Relaxed point defects in BeTe (F-43m)

Each is one defect in a periodic cell, named by the atoms that it adds and removes. Nearby atoms may have rearranged, and its site needn't be the most stable one. Unless it was free, the lattice is the bulk crystal's, which may come from another functional.

One Te vacancy (Be27Te26, charge +2), relaxed in r2SCAN+rVV10:
53
Lattice="-8.4583 0 8.4583 0 8.4583 8.4583 -8.4583 8.4583 0" pbc="T T T"
Be -2.815 5.63 2.822
Be -0.294 3.117 3.11
Be -5.332 8.153 3.115
Te -4.23 4.231 4.225
Te -7.074 7.05 4.221
Te -9.866 9.836 4.222
Be -2.815 2.822 5.632
Be -5.631 5.633 5.635
Be -0.006 5.63 5.633
Be -2.819 8.446 5.635
Be -8.44 8.464 5.67
Be -5.647 11.257 5.671
Te -7.083 4.233 7.037
Te -9.868 7.053 7.045
Te -4.229 7.052 7.045
Te -12.683 9.837 7.04
Te -9.866 12.687 7.046
Te -7.048 9.87 7.053
Be -0.299 8.155 8.146
Be -5.341 3.116 8.153
Be -2.818 5.632 8.446
Be -8.442 5.673 8.465
Be -11.24 8.467 8.47
Be -5.638 8.454 8.455
Be -8.455 11.27 8.456
Be -2.856 11.258 8.464
Be -5.652 14.057 8.469
Te -9.87 4.233 9.823
Te -12.684 7.047 9.832
Te -7.047 7.062 9.864
Te -9.859 9.871 9.863
Te -4.237 9.868 9.863
Te -12.683 12.69 9.896
Te -7.048 12.681 9.864
Te -9.866 15.509 9.889
Be -5.649 5.672 11.259
Be -8.458 8.452 11.271
Be -2.854 8.464 11.258
Be -11.24 11.259 11.262
Be -5.636 11.272 11.27
Be -8.443 14.058 11.259
Te -9.868 7.051 12.683
Te -12.686 9.9 12.681
Te -7.048 9.871 12.665
Te -15.468 12.692 12.686
Te -9.867 12.692 12.684
Te -12.69 15.512 12.684
Be -5.655 8.47 14.054
Be -8.444 11.257 14.053
Be -11.277 14.096 14.092
Te -9.87 9.903 15.499
Te -12.688 12.693 15.502
Te -15.475 15.505 15.498

One Te vacancy (Be27Te26, charge +1, atomic moments summing to 0.3 μB), relaxed in r2SCAN+rVV10:
53
Lattice="-8.4583 0 8.4583 0 8.4583 8.4583 -8.4583 8.4583 0" pbc="T T T"
Be -2.814 5.631 2.823
Be -0.094 2.917 2.904
Be -5.448 8.273 3.002
Te -4.232 4.228 4.22
Te -7.064 7.058 4.22
Te -9.854 9.858 4.207
Be -2.815 2.825 5.632
Be -5.627 5.631 5.637
Be -0.008 5.631 5.629
Be -2.818 8.448 5.635
Be -5.65 11.272 5.648
Be -8.452 8.469 5.651
Te -9.869 7.055 7.039
Te -4.234 7.057 7.049
Te -7.046 9.873 7.049
Te -9.862 12.687 7.047
Te -7.059 4.227 7.05
Te -12.7 9.861 7.053
Be -0.159 8.305 8.291
Be -5.545 2.916 8.358
Be -2.819 5.633 8.442
Be -8.452 5.65 8.455
Be -11.258 8.469 8.454
Be -5.642 8.457 8.46
Be -8.457 11.268 8.457
Be -2.832 11.272 8.461
Be -5.652 14.078 8.461
Te -9.859 4.227 9.846
Te -12.69 7.06 9.84
Te -7.049 7.052 9.862
Te -9.865 9.87 9.866
Te -4.231 9.875 9.86
Te -12.697 12.686 9.872
Te -7.046 12.683 9.862
Te -9.861 15.521 9.877
Be -5.641 5.651 11.268
Be -8.451 8.455 11.269
Be -2.837 8.466 11.267
Be -11.261 11.275 11.259
Be -5.639 11.268 11.272
Be -8.446 14.076 11.259
Te -9.865 7.058 12.679
Te -12.686 9.893 12.68
Te -7.051 9.873 12.679
Te -15.494 12.683 12.669
Te -9.868 12.697 12.679
Te -12.682 15.509 12.685
Be -5.641 8.465 14.072
Be -8.448 11.275 14.075
Be -11.278 14.092 14.096
Te -9.866 9.892 15.5
Te -12.692 12.692 15.505
Te -15.492 15.52 15.504

One Te vacancy (Be27Te26, charge -3, atomic moments summing to 0.4 μB), loosely relaxed in r2SCAN+rVV10:
53
Lattice="-8.4583 0 8.4583 0 8.4583 8.4583 -8.4583 8.4583 0" pbc="T T T"
Be -7.714 9.533 2.074
Be -5.632 2.858 2.816
Be -8.466 5.727 2.826
Be -11.25 8.49 2.839
Te -9.745 9.905 4.1
Te -4.227 4.271 4.235
Te -7.013 7.135 4.201
Be -2.832 2.82 5.644
Be -11.269 5.714 5.634
Be -8.481 8.489 5.608
Be -8.439 2.945 5.686
Be -5.685 5.663 5.678
Be -14.084 8.482 5.66
Te -9.864 7.123 7.05
Te -4.221 7.128 7.035
Te -7.045 9.937 7.018
Te -9.879 12.73 7.036
Te -7.025 4.274 7.095
Te -12.843 9.885 7.198
Be -14.087 5.712 8.442
Be -8.476 5.654 8.433
Be -11.302 8.482 8.441
Be -8.461 11.317 8.446
Be -11.225 2.947 8.472
Be -2.858 5.666 8.498
Be -5.644 8.521 8.457
Be -16.764 8.698 8.579
Be -14.812 9.542 9.168
Te -12.736 12.741 9.848
Te -9.842 15.597 9.829
Te -9.805 4.266 9.884
Te -12.704 7.114 9.894
Te -7.05 7.116 9.863
Te -9.887 9.94 9.865
Te -4.204 9.936 9.857
Te -7.053 12.756 9.866
Be -14.227 8.691 11.124
Be -11.233 5.646 11.223
Be -8.454 8.519 11.271
Be -11.324 11.405 11.255
Be -14.072 14.123 11.297
Te -15.521 12.732 12.622
Te -9.874 7.111 12.683
Te -7.053 9.941 12.703
Te -12.705 9.953 12.663
Te -9.862 12.76 12.679
Te -12.686 15.583 12.685
Be -8.41 5.649 14.044
Be -14.114 11.406 14.042
Be -11.275 8.571 14.083
Te -9.854 9.948 15.516
Te -12.681 12.761 15.497
Te -15.541 15.572 15.514

One Be vacancy (Be26Te27, charge -2), loosely relaxed in r2SCAN+rVV10:
53
Lattice="-8.4583 0 8.4583 0 8.4583 8.4583 -8.4583 8.4583 0" pbc="T T T"
Te -4.233 4.237 4.225
Te -7.059 7.059 4.217
Te -9.867 9.871 4.226
Be -5.652 5.649 5.643
Be -8.462 8.452 5.631
Be -11.273 11.269 5.647
Te -9.877 7.044 7.042
Te -12.692 9.866 7.05
Te -7.047 9.877 7.041
Te -9.864 12.696 7.049
Te -7.049 4.231 7.054
Te -4.233 7.054 7.056
Be -8.463 5.623 8.458
Be -11.286 8.452 8.459
Be -5.637 8.454 8.459
Be -14.125 11.243 8.519
Be -8.462 11.278 8.459
Be -11.25 14.121 8.516
Te -15.551 9.845 9.825
Te -9.863 15.541 9.849
Te -9.871 4.228 9.866
Te -7.043 7.038 9.869
Te -12.699 7.058 9.861
Te -9.875 9.873 9.876
Te -4.229 9.87 9.862
Te -12.688 12.693 9.861
Te -7.058 12.696 9.862
Be -14.139 8.518 11.236
Be -16.86 11.244 11.248
Be -8.525 14.125 11.243
Be -11.272 5.651 11.269
Be -8.456 8.448 11.283
Be -11.298 11.279 11.292
Be -5.653 11.268 11.268
Be -14.09 14.069 11.293
Be -11.262 16.857 11.259
Te -9.866 7.061 12.694
Te -12.688 9.851 12.686
Te -7.06 9.87 12.691
Te -15.517 12.684 12.694
Te -9.862 12.684 12.68
Te -12.686 15.501 12.688
Be -11.245 8.512 14.141
Be -8.519 11.246 14.132
Be -14.08 11.276 14.081
Be -16.858 14.125 14.126
Be -11.288 14.065 14.087
Be -14.119 16.853 14.113
Te -9.827 9.836 15.547
Te -12.698 12.689 15.515
Te -15.528 15.544 15.519
Be -11.249 11.242 16.853
Be -14.135 14.126 16.855

One interstitial Te atom (Be27Te28, charge -2), loosely relaxed in r2SCAN+rVV10:
55
Lattice="-8.4583 0 8.4583 0 8.4583 8.4583 -8.4583 8.4583 0" pbc="T T T"
Be -2.724 2.685 0.061
Be -5.883 5.816 0.166
Be -0.129 2.757 2.663
Be -11.082 8.468 2.788
Be -8.59 5.745 2.902
Te -4.241 4.249 4.101
Te -7.078 7.104 4.233
Te -9.834 9.888 4.224
Be -5.844 11.097 5.408
Be -11.111 5.815 5.504
Be -5.624 0.078 5.564
Be -2.859 2.844 5.558
Be -5.636 5.619 5.556
Be -0.062 5.593 5.568
Be -8.44 8.498 5.706
Te -7.024 4.252 7.018
Te -4.244 7.017 6.994
Te -12.704 9.933 7.03
Te -9.928 12.697 7.009
Te -9.843 7.084 7.094
Te -7.042 9.885 7.111
Be -11.295 8.511 8.438
Be -5.626 2.868 8.477
Be -2.85 5.63 8.461
Be -8.377 5.679 8.476
Be -5.622 8.383 8.476
Be -8.512 11.329 8.469
Te -4.722 12.296 8.47
Te -9.849 4.249 9.768
Te -12.713 7.137 9.837
Te -15.544 9.857 9.776
Te -9.839 15.531 9.786
Te -6.972 7.01 9.925
Te -4.056 9.604 9.882
Te -9.862 9.863 9.867
Te -12.675 12.712 9.938
Te -7.359 12.847 9.979
Be -5.368 11.538 10.694
Be -11.279 5.658 11.189
Be -14.131 8.457 11.217
Be -8.388 8.457 11.256
Be -11.26 11.275 11.281
Be -13.784 13.833 11.836
Te -15.799 12.549 12.542
Te -9.88 7.062 12.619
Te -12.726 9.793 12.593
Te -6.999 9.934 12.597
Te -12.498 15.794 12.637
Te -9.826 12.713 12.686
Be -11.312 8.426 14.028
Be -8.401 11.269 14.031
Te -13.071 13.064 14.03
Te -9.898 9.901 15.377
Te -15.514 15.51 15.379
Be -8.468 8.458 16.762

One interstitial Te atom (Be27Te28, charge -1, atomic moments summing to 0.5 μB), loosely relaxed in r2SCAN+rVV10:
55
Lattice="-8.4583 0 8.4583 0 8.4583 8.4583 -8.4583 8.4583 0" pbc="T T T"
Be -2.723 2.698 0.126
Be -5.831 5.769 0.252
Be -0.105 2.779 2.676
Be -11.112 8.496 2.762
Be -8.543 5.712 2.883
Te -4.23 4.237 4.16
Te -7.06 7.094 4.224
Te -9.832 9.891 4.211
Be -11.071 5.833 5.41
Be -8.44 2.829 5.61
Be -2.821 2.833 5.593
Be -5.63 5.639 5.584
Be -0.023 5.602 5.593
Be -14.045 8.469 5.602
Be -8.441 8.485 5.668
Te -7.03 4.248 7.015
Te -4.228 7.047 7.01
Te -9.852 7.08 7.046
Te -12.68 9.903 7.028
Te -7.04 9.884 7.037
Te -9.886 12.694 7.03
Te -4.7 12.27 8.248
Be -5.628 2.842 8.448
Be -2.829 5.64 8.446
Be -8.417 5.656 8.432
Be -5.613 8.439 8.448
Be -11.283 8.48 8.434
Be -8.464 11.306 8.458
Te -9.855 4.265 9.786
Te -15.533 9.864 9.79
Te -9.859 9.869 9.846
Te -9.83 15.529 9.796
Te -7.007 7.038 9.874
Te -12.688 7.116 9.867
Te -4.144 9.709 9.939
Te -12.683 12.711 9.881
Te -7.257 12.752 10.026
Be -11.275 5.648 11.221
Be -14.117 8.464 11.226
Be -5.616 11.278 11.177
Be -8.435 8.452 11.255
Be -11.271 11.284 11.261
Be -14.029 14.072 11.402
Te -15.742 12.626 12.5
Te -12.552 15.744 12.549
Te -12.707 9.82 12.594
Te -9.821 12.694 12.649
Te -9.87 7.057 12.655
Te -7.032 9.875 12.671
Be -14.268 11.16 13.804
Be -11.302 8.454 14.045
Te -13.022 13.137 14.123
Te -9.9 9.901 15.427
Te -15.487 15.487 15.444
Be -8.453 8.457 16.791

One interstitial Be atom (Be28Te27, charge +1, atomic moments summing to 0.5 μB), loosely relaxed in r2SCAN+rVV10:
55
Lattice="-8.4583 0 8.4583 0 8.4583 8.4583 -8.4583 8.4583 0" pbc="T T T"
Be -0.101 0.063 0.114
Be -2.75 2.724 0.081
Be -5.651 5.648 0.052
Be -2.711 0.068 2.731
Be -0.079 2.718 2.749
Be -5.635 2.818 2.83
Be -8.45 5.642 2.832
Be -2.825 5.629 2.83
Be -5.647 8.449 2.825
Te -4.235 4.238 4.231
Te -7.039 7.049 4.233
Te -9.866 9.869 4.245
Be -5.639 0.007 5.641
Be -2.832 2.823 5.637
Be -11.231 5.648 5.63
Be -0.046 5.645 5.649
Be -8.449 8.44 5.636
Be -2.823 8.454 5.65
Be -5.642 11.229 5.64
Be -5.644 5.628 5.652
Te -4.229 7.055 7.045
Te -12.687 9.872 7.049
Te -7.055 9.87 7.047
Te -7.058 4.22 7.055
Te -9.87 7.058 7.056
Te -9.874 12.685 7.051
Be -2.827 5.636 8.449
Be -5.637 8.448 8.448
Be -5.635 2.822 8.456
Be -8.445 5.639 8.452
Be -11.281 8.461 8.465
Be -8.458 11.279 8.464
Te -9.864 4.241 9.864
Te -12.686 7.053 9.878
Te -7.052 7.064 9.872
Te -15.503 9.874 9.867
Te -9.87 9.877 9.866
Te -4.237 9.86 9.873
Te -12.68 12.691 9.869
Te -7.051 12.692 9.88
Te -9.875 15.493 9.874
Be -5.636 5.642 11.238
Be -8.466 8.464 11.281
Be -11.278 11.271 11.281
Te -9.876 7.057 12.688
Te -12.693 9.865 12.69
Te -7.047 9.868 12.687
Te -15.543 12.674 12.66
Te -9.867 12.693 12.681
Te -12.666 15.535 12.659
Be -8.455 11.275 14.095
Be -14.104 14.085 14.098
Te -9.863 9.872 15.512
Te -12.659 12.68 15.54
Te -15.537 15.537 15.534

Te in place of one Be atom (Be26Te28, charge +2), loosely relaxed in r2SCAN+rVV10:
54
Lattice="-8.4583 0 8.4583 0 8.4583 8.4583 -8.4583 8.4583 0" pbc="T T T"
Be -2.852 2.837 0.082
Be -5.656 2.878 2.803
Be -2.83 5.641 2.815
Be -2.92 0.085 2.913
Be -0.073 2.86 2.871
Be -8.456 5.603 2.882
Be -5.593 8.373 2.868
Te -4.229 4.253 4.221
Te -7.074 7.062 4.241
Te -9.888 9.893 4.251
Be -5.546 0.089 5.54
Be -8.372 2.836 5.606
Be -2.813 2.871 5.647
Be -5.64 5.636 5.624
Be -2.853 8.347 5.606
Be -11.256 5.627 5.66
Be -8.471 8.473 5.654
Be -5.643 11.252 5.654
Te -9.865 7.052 7.047
Te -12.662 9.89 7.034
Te -7.05 4.247 7.05
Te -4.256 7.049 7.063
Te -7.059 9.882 7.056
Te -9.855 12.746 7.064
Be -5.589 2.86 8.384
Be -2.89 5.598 8.443
Be -11.259 8.468 8.447
Be -14.034 5.602 8.458
Be -8.46 5.648 8.461
Be -5.657 8.468 8.465
Be -8.462 11.294 8.455
Te -8.409 16.798 8.507
Te -12.679 7.063 9.843
Te -7.075 12.753 9.84
Te -9.869 4.243 9.869
Te -7.048 7.051 9.865
Te -9.863 9.884 9.857
Te -4.263 9.892 9.883
Te -12.707 12.661 9.877
Te -15.31 10.094 10.064
Te -10.226 15.311 10.193
Be -5.659 5.63 11.258
Be -8.454 8.465 11.253
Be -11.263 11.254 11.274
Te -7.036 9.886 12.649
Te -9.852 7.051 12.662
Te -12.673 9.858 12.703
Te -15.497 12.664 12.671
Te -9.866 12.651 12.724
Te -12.691 15.466 12.688
Be -8.476 5.599 14.029
Te -15.181 15.311 15.147
Te -10.011 10.007 15.362
Te -12.654 12.651 15.506

Te in place of one Be atom (Be26Te28, charge +1, atomic moments summing to 0.6 μB), loosely relaxed in r2SCAN+rVV10:
54
Lattice="-8.4583 0 8.4583 0 8.4583 8.4583 -8.4583 8.4583 0" pbc="T T T"
Be -2.794 2.788 0.023
Te -8.085 8.004 0.367
Be -2.945 0.094 2.889
Be -0.078 2.876 2.852
Be -5.571 8.457 2.89
Te -4.252 4.273 4.205
Te -7.086 7.086 4.214
Te -9.901 9.903 4.231
Be -5.569 0.098 5.513
Be -2.832 2.881 5.627
Be -5.66 5.664 5.615
Be -8.482 8.48 5.639
Be -5.625 11.254 5.646
Be -8.436 2.786 5.665
Be -2.785 8.414 5.673
Te -7.059 4.258 7.03
Te -9.88 7.061 7.034
Te -4.262 7.066 7.05
Te -12.684 9.902 7.018
Te -7.068 9.889 7.042
Te -9.87 12.75 7.049
Be -5.607 2.88 8.377
Be -8.471 5.647 8.447
Be -2.909 5.61 8.427
Be -11.276 8.477 8.435
Be -8.473 11.298 8.445
Be -5.663 8.473 8.458
Te -12.703 7.088 9.833
Te -7.093 12.767 9.822
Te -9.884 4.255 9.861
Te -7.064 7.057 9.854
Te -9.876 9.889 9.85
Te -4.273 9.912 9.862
Te -12.706 12.667 9.871
Te -15.291 10.142 10.078
Te -10.266 15.305 10.183
Be -5.674 5.629 11.245
Be -5.674 11.346 11.239
Be -11.301 5.663 11.255
Be -8.459 8.473 11.254
Be -11.27 11.257 11.292
Be -8.507 14.055 11.349
Te -7.053 9.914 12.641
Te -9.867 7.064 12.654
Te -12.63 9.852 12.744
Te -9.865 12.627 12.745
Te -15.507 12.668 12.673
Te -12.708 15.471 12.67
Be -8.49 5.613 14.013
Be -11.268 14.071 14.106
Te -15.186 15.307 15.114
Te -9.902 9.903 15.476
Te -12.63 12.625 15.507
Be -14.02 14.051 16.871

Be in place of one Te atom (Be28Te26, charge +4), loosely relaxed in r2SCAN+rVV10:
54
Lattice="-8.4583 0 8.4583 0 8.4583 8.4583 -8.4583 8.4583 0" pbc="T T T"
Be -0.203 3.203 3.002
Be -5.257 8.248 3.027
Be -8.97 7.914 3.356
Te -4.202 4.248 4.184
Te -6.957 7.047 4.226
Te -9.848 9.932 4.19
Be -11.252 5.676 5.601
Be -2.911 2.906 5.727
Be -8.382 8.516 5.74
Be -5.52 5.509 5.753
Te -7.077 4.22 7.045
Te -9.83 7.088 7.007
Te -4.205 7.093 7.021
Te -12.68 9.829 7.029
Te -6.994 9.934 7.039
Te -9.829 12.707 7.014
Be -0.225 8.254 8.059
Be -5.347 3.088 8.164
Be -2.92 5.522 8.344
Be -8.411 5.708 8.442
Be -11.199 8.497 8.448
Be -5.629 8.475 8.441
Be -8.439 11.289 8.444
Te -9.863 4.284 9.782
Te -12.657 7.078 9.788
Te -7.027 7.097 9.833
Te -9.825 9.898 9.835
Te -4.232 9.938 9.8
Te -7 12.702 9.812
Te -9.867 15.526 9.786
Te -12.687 12.688 9.888
Be -5.635 5.711 11.222
Be -8.433 8.481 11.238
Be -2.939 8.519 11.194
Be -11.201 11.281 11.225
Be -8.401 13.996 11.211
Be -11.246 5.68 11.253
Be -5.632 11.288 11.253
Te -9.846 7.086 12.642
Te -7.032 9.897 12.63
Te -12.662 15.547 12.641
Te -12.652 9.948 12.655
Te -15.444 12.74 12.66
Te -9.842 12.73 12.651
Be -8.45 5.682 14.047
Be -11.242 8.475 14.041
Be -5.642 8.499 14.006
Be -8.416 11.279 14.011
Be -14.07 11.311 14.087
Te -9.862 9.949 15.447
Te -12.664 12.74 15.461
Te -15.448 15.538 15.457
Be -11.286 11.313 16.869
Be -14.081 14.102 16.882

Be in place of one Te atom (Be28Te26, charge -4), loosely relaxed in r2SCAN+rVV10:
54
Lattice="-8.4583 0 8.4583 0 8.4583 8.4583 -8.4583 8.4583 0" pbc="T T T"
Be -5.602 2.795 2.855
Be -8.432 5.639 2.907
Be -11.207 8.404 2.863
Te -4.219 4.254 4.238
Te -7.027 7.111 4.173
Te -9.825 9.847 4.26
Be -5.707 5.683 5.588
Be -8.433 8.368 5.639
Be -11.27 11.232 5.647
Be -8.425 2.786 5.742
Be -11.231 5.578 5.685
Be -14.048 8.404 5.716
Te -4.211 7.052 7.03
Te -6.955 4.176 7.104
Te -9.813 6.986 7.095
Te -12.648 9.846 7.097
Te -7.023 9.846 7.07
Te -9.848 12.684 7.066
Be -11.174 2.786 8.485
Be -8.418 5.516 8.495
Be -14.001 5.641 8.482
Be -11.268 8.361 8.479
Be -5.601 8.421 8.479
Be -8.428 11.256 8.488
Be -11.265 14.1 8.512
Be -16.561 8.606 8.814
Be -14.232 10.958 8.759
Be -7.76 2.142 9.14
Te -7.01 7.007 9.903
Te -12.728 7.104 9.888
Te -9.844 9.841 9.89
Te -4.184 9.838 9.905
Te -12.66 12.64 9.873
Te -7.012 12.679 9.896
Te -9.807 15.494 9.889
Te -9.815 4.177 9.959
Be -15.148 9.565 10.237
Be -16.628 10.968 11.126
Be -11.32 5.677 11.211
Be -8.431 8.422 11.313
Be -14.055 14.008 11.315
Be -11.286 11.245 11.353
Te -12.772 9.841 12.594
Te -9.879 7.051 12.703
Te -7.004 9.834 12.734
Te -15.501 12.642 12.707
Te -9.824 12.639 12.735
Te -12.65 15.459 12.725
Be -11.33 8.557 14.041
Be -14.02 11.243 14.077
Be -16.859 14.101 14.109
Te -12.641 12.635 15.546
Te -9.809 9.798 15.561
Te -15.481 15.493 15.569

Be in place of one Te atom (Be28Te26, charge +3, atomic moments summing to 0.4 μB), loosely relaxed in r2SCAN+rVV10:
54
Lattice="-8.4583 0 8.4583 0 8.4583 8.4583 -8.4583 8.4583 0" pbc="T T T"
Be -8.409 8.645 2.704
Be -0.112 2.932 2.917
Be -5.35 8.277 2.997
Te -4.222 4.258 4.176
Te -7.069 7.104 4.18
Te -9.908 9.876 4.249
Be -11.269 5.65 5.622
Be -2.917 2.94 5.718
Be -5.528 5.591 5.687
Be -8.455 8.485 5.722
Te -7.064 4.267 7.002
Te -9.863 7.051 7.046
Te -4.213 7.111 7.015
Te -12.688 9.841 7.037
Te -7.033 9.9 7.04
Te -9.835 12.712 7.026
Be -5.36 3.11 8.16
Be -0.163 8.303 8.213
Be -2.899 5.576 8.329
Be -8.427 5.673 8.46
Be -11.223 8.481 8.463
Be -5.644 8.475 8.451
Be -8.449 11.278 8.453
Te -9.835 4.217 9.816
Te -12.66 7.054 9.816
Te -7.034 7.074 9.844
Te -9.839 9.883 9.848
Te -4.232 9.9 9.834
Te -7.031 12.697 9.838
Te -12.668 12.71 9.876
Te -9.859 15.53 9.863
Be -5.652 5.674 11.242
Be -8.437 8.466 11.249
Be -11.218 11.275 11.237
Be -8.439 14.024 11.243
Be -11.223 5.648 11.259
Be -2.92 8.477 11.258
Be -5.644 11.276 11.254
Te -7.039 9.884 12.648
Te -15.47 12.673 12.644
Te -9.84 7.068 12.656
Te -12.656 9.928 12.667
Te -9.858 12.708 12.671
Te -12.697 15.51 12.679
Be -8.448 5.648 14.043
Be -5.657 8.479 14.038
Be -8.425 11.274 14.034
Be -11.23 8.473 14.052
Be -14.085 11.289 14.099
Te -9.848 9.926 15.479
Te -12.676 12.712 15.483
Te -15.472 15.519 15.482
Be -11.288 11.291 16.892
Be -14.091 14.085 16.899

Be in place of one Te atom (Be28Te26, charge -3, atomic moments summing to 0.4 μB), loosely relaxed in r2SCAN+rVV10:
54
Lattice="-8.4583 0 8.4583 0 8.4583 8.4583 -8.4583 8.4583 0" pbc="T T T"
Be -5.606 2.788 2.849
Be -8.433 5.635 2.903
Be -11.21 8.409 2.869
Te -4.208 4.228 4.243
Te -7.028 7.087 4.198
Te -9.819 9.847 4.264
Be -5.678 5.665 5.609
Be -8.432 8.367 5.648
Be -8.435 2.786 5.718
Be -11.231 5.576 5.68
Be -14.046 8.411 5.706
Be -11.254 11.233 5.661
Te -6.969 4.168 7.106
Te -9.821 6.988 7.091
Te -4.211 7.046 7.055
Te -12.647 9.844 7.099
Te -7.022 9.841 7.066
Te -9.838 12.678 7.075
Be -11.199 2.786 8.477
Be -8.425 5.544 8.488
Be -14.013 5.631 8.483
Be -11.26 8.366 8.485
Be -5.611 8.428 8.485
Be -8.419 11.25 8.491
Be -11.248 14.093 8.51
Be -16.631 8.609 8.745
Be -14.199 11.001 8.714
Be -7.754 2.149 9.15
Te -9.807 4.164 9.942
Te -7.012 7.001 9.901
Te -12.713 7.083 9.882
Te -9.843 9.846 9.892
Te -4.18 9.837 9.902
Te -12.662 12.649 9.872
Te -7.014 12.677 9.904
Te -9.807 15.503 9.893
Be -15.152 9.594 10.223
Be -11.299 5.663 11.233
Be -16.658 10.998 11.17
Be -8.428 8.427 11.302
Be -11.286 11.244 11.344
Be -14.054 14.017 11.319
Te -12.764 9.848 12.609
Te -9.856 7.043 12.702
Te -7.012 9.838 12.733
Te -15.501 12.648 12.708
Te -9.829 12.636 12.726
Te -12.648 15.463 12.727
Be -11.327 8.52 14.043
Be -14.03 11.245 14.084
Be -16.859 14.093 14.127
Te -12.646 12.639 15.54
Te -9.819 9.801 15.554
Te -15.477 15.504 15.569

One interstitial Be atom (Be65Te64, charge +2), relaxed in r2SCAN+rVV10:
129
Lattice="-11.2778 0 11.2778 0 11.2778 11.2778 -11.2778 11.2778 0" pbc="T T T"
Be -2.815 2.807 0.015
Be -0.102 0.093 0.101
Be -5.52 5.515 0.119
Be -8.455 8.454 0.083
Be -2.819 0.007 2.82
Be -5.624 2.807 2.824
Be -0.014 2.807 2.815
Be -8.453 5.639 2.837
Be -2.819 5.611 2.819
Be -11.274 8.46 2.835
Be -5.642 8.45 2.839
Be -8.462 11.27 2.836
Te -4.229 4.222 4.228
Te -7.048 7.047 4.235
Te -9.868 9.867 4.233
Te -12.689 12.685 4.227
Be -5.538 0.093 5.538
Be -0.12 5.515 5.519
Be -8.454 2.832 5.64
Be -2.825 2.806 5.624
Be -11.276 5.64 5.641
Be -5.639 5.632 5.639
Be -14.082 8.46 5.642
Be -8.459 8.455 5.646
Be -2.839 8.45 5.642
Be -11.279 11.272 5.638
Be -5.644 11.273 5.644
Be -8.463 14.075 5.644
Te -7.049 4.231 7.049
Te -9.869 7.046 7.047
Te -4.236 7.047 7.047
Te -12.684 9.866 7.049
Te -7.048 9.866 7.048
Te -9.869 12.679 7.048
Te -15.504 12.687 7.059
Te -12.701 15.491 7.057
Be -8.458 0.083 8.457
Be -11.276 2.832 8.462
Be -5.641 2.832 8.454
Be -14.08 5.638 8.463
Be -8.458 5.642 8.458
Be -2.837 5.639 8.453
Be -16.834 8.454 8.462
Be -11.27 8.454 8.458
Be -5.646 8.454 8.459
Be -0.083 8.454 8.455
Be -14.081 11.27 8.454
Be -8.458 11.265 8.458
Be -2.836 11.27 8.462
Be -11.272 14.076 8.453
Be -5.644 14.076 8.463
Be -8.458 16.834 8.459
Te -9.868 4.231 9.867
Te -12.682 7.047 9.869
Te -7.048 7.046 9.868
Te -15.499 9.873 9.875
Te -9.869 9.866 9.868
Te -4.234 9.867 9.867
Te -18.32 12.696 9.874
Te -12.689 12.688 9.866
Te -7.048 12.679 9.868
Te -15.506 15.506 9.868
Te -9.874 15.5 9.874
Te -12.696 18.32 9.873
Be -8.463 2.832 11.276
Be -11.278 5.632 11.278
Be -5.64 5.64 11.276
Be -14.078 8.45 11.274
Be -8.457 8.455 11.271
Be -2.835 8.46 11.275
Be -16.912 11.279 11.282
Be -11.273 11.273 11.272
Be -5.638 11.272 11.279
Be -14.098 14.093 11.277
Be -8.453 14.075 11.272
Be -11.282 16.909 11.282
Te -12.688 4.221 12.688
Te -9.869 7.047 12.68
Te -15.495 7.058 12.7
Te -18.318 9.873 12.696
Te -12.686 9.869 12.686
Te -7.049 9.867 12.683
Te -21.136 12.687 12.691
Te -15.508 12.684 12.687
Te -9.868 12.688 12.688
Te -4.227 12.685 12.69
Te -18.326 15.506 12.687
Te -12.687 15.505 12.685
Te -7.058 15.491 12.7
Te -15.505 18.327 12.689
Te -9.873 18.319 12.694
Te -12.695 21.136 12.695
Be -8.464 5.638 14.079
Be -11.274 8.451 14.077
Be -5.641 8.46 14.081
Be -14.098 11.272 14.097
Be -8.455 11.27 14.08
Be -16.917 14.093 14.097
Be -11.277 14.094 14.097
Be -14.097 16.913 14.097
Te -12.7 7.059 15.494
Te -15.509 9.869 15.508
Te -9.877 9.874 15.498
Te -18.328 12.688 15.506
Te -12.688 12.685 15.506
Te -7.059 12.688 15.503
Te -21.137 15.492 15.494
Te -15.509 15.505 15.508
Te -9.869 15.506 15.506
Te -18.321 18.319 15.498
Te -12.69 18.327 15.505
Te -15.5 21.136 15.499
Be -8.462 8.454 16.832
Be -11.283 11.28 16.911
Be -14.097 14.093 16.917
Be -16.912 16.909 16.912
Te -12.696 9.873 18.317
Te -15.507 12.688 18.327
Te -9.876 12.696 18.318
Te -18.321 15.5 18.32
Te -12.689 15.506 18.325
Te -21.161 18.313 18.311
Te -15.499 18.319 18.321
Te -18.32 21.153 18.319
Be -19.738 19.723 19.736
Te -12.691 12.688 21.135
Te -15.494 15.491 21.136
Te -18.31 18.312 21.162
Te -21.153 21.154 21.152
